Relaxed surfaces of AgMoO3 (Pm-3m)

Miller indices refer to the conventional cell with roughly a = 3.9 Å. A slab's termination, or an adsorbate's site, needn't be the most stable one. Unless it was free, the lattice is the bulk crystal's, which may come from another functional.

A (210) slab (12 Ag, 12 Mo and 36 O atoms, net moment 0.6 μB), relaxed in r2SCAN with the first 26 atoms held:
60
Lattice="7.7749 0 0 0 8.6926 0 0 0 25.0111" pbc="T T F"
O 0 0.869 10.767
Mo 1.944 0.869 10.767
O 3.887 0.869 10.767
Mo 5.831 0.869 10.767
O 1.944 5.216 10.767
O 5.831 5.216 10.767
Ag 0 3.477 11.636
Ag 3.887 3.477 11.636
O 1.944 7.823 11.636
O 5.831 7.823 11.636
O 1.944 1.739 12.506
O 5.831 1.739 12.506
O 0 6.085 12.506
Mo 1.944 6.085 12.506
O 3.887 6.085 12.506
Mo 5.831 6.085 12.506
Ag 0 0 13.375
Ag 3.887 0 13.375
O 1.944 4.346 13.375
O 5.831 4.346 13.375
O 0 2.608 14.244
Mo 1.944 2.608 14.244
O 3.887 2.608 14.244
Mo 5.831 2.608 14.244
O 1.944 6.954 14.244
O 5.831 6.954 14.244
O 2.872 8.158 6.162
O 5.889 2.106 6.951
Ag 4.719 8.684 7.181
Ag 7.492 6.342 7.354
Ag 7.514 0.308 7.487
O 5.858 4.899 7.627
Mo 2.142 7.526 7.612
Mo 5.362 3.292 8.122
O 3.556 3.38 8.163
O 2.827 5.926 8.243
O 0.568 4.212 8.311
O 1.953 0.006 8.975
O 5.796 0.077 9.088
Mo 2.05 4.276 9.139
Ag 4.997 6.593 9.208
O 5.853 2.7 9.756
O 1.944 2.628 10.004
O 5.832 0.849 15.007
O 1.966 0.777 15.255
Ag 1.11 5.577 15.803
O 1.909 3.4 15.923
Mo 5.937 7.893 15.872
O 5.84 3.471 16.036
O 4.455 7.957 16.7
O 7.443 0.097 16.848
O 6.715 6.243 16.768
Mo 1.475 0.185 16.889
Mo 6.029 4.644 17.399
O 1.971 7.271 17.384
Ag 3.626 3.169 17.524
Ag 3.605 5.828 17.657
Ag 0.831 3.486 17.83
O 2.002 1.371 18.06
O 6.759 4.012 18.849

A (210) slab (6 Ag, 6 Mo and 18 O atoms, net moment 1.3 μB), relaxed in r2SCAN with the first 10 atoms held:
30
Lattice="3.8874 0 0 0 8.6926 0 0 0 24.1418" pbc="T T F"
O 1.944 2.608 10.767
Ag 0 6.954 10.767
O 0 0.869 11.636
Mo 1.944 0.869 11.636
O 1.944 5.216 11.636
Ag 0 3.477 12.506
O 1.944 7.823 12.506
O 1.944 1.739 13.375
O 0 6.085 13.375
Mo 1.944 6.085 13.375
O 1.944 0.17 6.94
Ag 0 4.9 7.405
Ag 0 1.976 7.835
O 1.944 3.269 8.215
Mo 1.944 7.798 8.304
O 1.944 5.899 8.373
O 0 7.688 8.394
O 1.944 0.026 9.883
Mo 1.944 4.205 9.862
O 0 4.356 9.89
O 1.944 4.336 14.093
Ag 0 0.302 14.283
O 0 2.74 15.167
Mo 1.944 2.905 15.309
O 1.944 6.667 15.277
Mo 1.944 8.157 16.376
O 1.944 1.258 16.457
Ag 0 5.414 16.519
O 1.944 3.978 16.688
O 0 7.946 16.719

A (211) slab (7 Ag, 7 Mo and 21 O atoms, net moment 0.8 μB), relaxed in r2SCAN with the first 13 atoms held:
35
Lattice="5.4977 0 0 0 6.7332 0 0 0 25.6893" pbc="T T F"
Mo 0 1.122 11.258
Ag 0 4.489 11.258
O 2.749 4.489 11.258
O 1.374 0 12.051
O 4.123 0 12.051
O 0 2.244 12.845
Ag 2.749 2.244 12.845
Mo 2.749 5.611 12.845
O 1.374 4.489 13.638
O 4.123 4.489 13.638
Ag 0 0 14.432
O 2.749 0 14.432
Mo 0 3.367 14.432
O 5.44 6.455 6.874
Ag 0.124 2.02 7.699
O 2.396 2.278 8.09
Mo 0.098 5.46 8.282
O 4.453 4.073 8.455
O 1.783 4.879 8.599
Mo 2.739 3.201 9.573
Ag 2.764 0.015 9.708
O 5.342 6.577 9.671
O 4.043 2.143 10.396
O 1.294 2.324 10.45
O 1.294 2.165 15.239
O 4.043 2.346 15.294
Ag 2.764 4.473 15.981
O 5.342 4.645 16.018
Mo 2.739 1.288 16.116
O 1.783 6.343 17.091
O 4.453 0.416 17.234
Mo 0.098 5.762 17.407
O 2.396 2.211 17.599
Ag 0.124 2.469 17.99
O 5.44 4.767 18.815

A (110) slab (8 Ag, 8 Mo and 24 O atoms), relaxed in r2SCAN with the first 16 atoms held:
40
Lattice="5.4977 0 0 0 7.7749 0 0 0 25.5753" pbc="T T F"
O 0 0 11.413
Ag 2.749 0 11.413
Mo 0 1.944 11.413
O 0 3.887 11.413
Ag 2.749 3.887 11.413
Mo 0 5.831 11.413
O 1.374 1.944 12.788
O 4.123 1.944 12.788
O 1.374 5.831 12.788
O 4.123 5.831 12.788
Ag 0 0 14.162
O 2.749 0 14.162
Mo 2.749 1.944 14.162
Ag 0 3.887 14.162
O 2.749 3.887 14.162
Mo 2.749 5.831 14.162
O 2.626 1.944 7.06
O 2.872 5.831 7.06
Ag 0 0 8.681
Mo 2.749 1.944 8.749
Ag 0 3.887 8.681
Mo 2.749 5.831 8.749
O 2.749 0 8.925
O 2.749 3.887 8.925
O 4.357 1.944 9.738
O 1.141 5.831 9.738
O 1.325 1.944 9.95
O 4.173 5.831 9.95
O 4.074 1.944 15.626
O 1.424 5.831 15.626
O 1.608 1.944 15.838
O 3.89 5.831 15.838
O 0 0 16.651
O 0 3.887 16.651
Mo 0 1.944 16.826
Mo 0 5.831 16.826
Ag 2.749 0 16.894
Ag 2.749 3.887 16.894
O 5.375 1.944 18.515
O 0.123 5.831 18.515

A (221) slab (16 Ag, 16 Mo and 48 O atoms, net moment 6.4 μB), relaxed in r2SCAN with the first 34 atoms held:
80
Lattice="5.4977 0 0 0 16.493 0 0 0 24.9465" pbc="T T F"
Ag 0 1.833 10.53
O 2.749 1.833 10.53
O 0 10.079 10.53
Ag 2.749 10.079 10.53
Mo 2.749 3.665 11.177
O 1.374 7.788 11.177
O 4.123 7.788 11.177
Mo 0 11.912 11.177
O 1.374 16.035 11.177
O 4.123 16.035 11.177
Ag 0 5.498 11.825
O 2.749 5.498 11.825
O 0 13.744 11.825
Ag 2.749 13.744 11.825
O 1.374 3.207 12.473
O 4.123 3.207 12.473
Mo 2.749 7.33 12.473
O 1.374 11.453 12.473
O 4.123 11.453 12.473
Mo 0 15.577 12.473
O 0 0.916 13.121
Ag 2.749 0.916 13.121
Ag 0 9.163 13.121
O 2.749 9.163 13.121
Mo 0 2.749 13.769
O 1.374 6.872 13.769
O 4.123 6.872 13.769
Mo 2.749 10.995 13.769
O 1.374 15.119 13.769
O 4.123 15.119 13.769
O 0 4.581 14.417
Ag 2.749 4.581 14.417
Ag 0 12.828 14.417
O 2.749 12.828 14.417
O 2.281 12.156 7.28
O 4.929 3.206 7.375
O 1.457 4.912 7.541
O 4.608 13.568 7.65
Ag 2.653 3.031 7.704
Ag 1.782 10.2 7.828
Mo 0.034 1.454 7.926
O 1.734 0.923 8.068
O 4.219 0.313 8.414
O 1.154 8.328 8.544
Mo 3.17 13.098 8.468
Ag 2.682 6.656 8.62
Mo 0.083 4.603 8.651
O 3.968 8.85 8.724
O 4.973 6.278 8.865
O 2.475 14.721 8.971
Ag 0.173 14.834 9.199
O 3.956 4.052 9.773
Mo 5.312 8.41 9.768
O 1.089 12.379 9.849
Mo 2.782 0.071 9.881
O 3.817 12.238 9.948
O 1.175 4.31 10.074
O 3.924 2.104 14.872
O 1.068 10.669 14.999
Mo 0.033 6.343 15.066
O 3.837 10.528 15.097
O 1.208 2.362 15.173
Mo 2.563 14.497 15.179
Ag 2.922 8.073 15.747
O 5.224 8.186 15.976
O 2.225 0.136 16.081
O 1.22 14.057 16.223
Mo 2.832 1.811 16.296
Ag 5.431 16.251 16.327
O 3.902 14.579 16.402
O 1.47 6.101 16.533
Mo 0.421 9.809 16.479
O 4.482 5.491 16.879
Mo 2.783 4.959 17.021
Ag 4.53 12.707 17.119
Ag 5.402 3.383 17.242
O 1.859 9.339 17.297
O 4.206 1.502 17.405
O 2.181 3.207 17.572
O 5.03 10.751 17.666
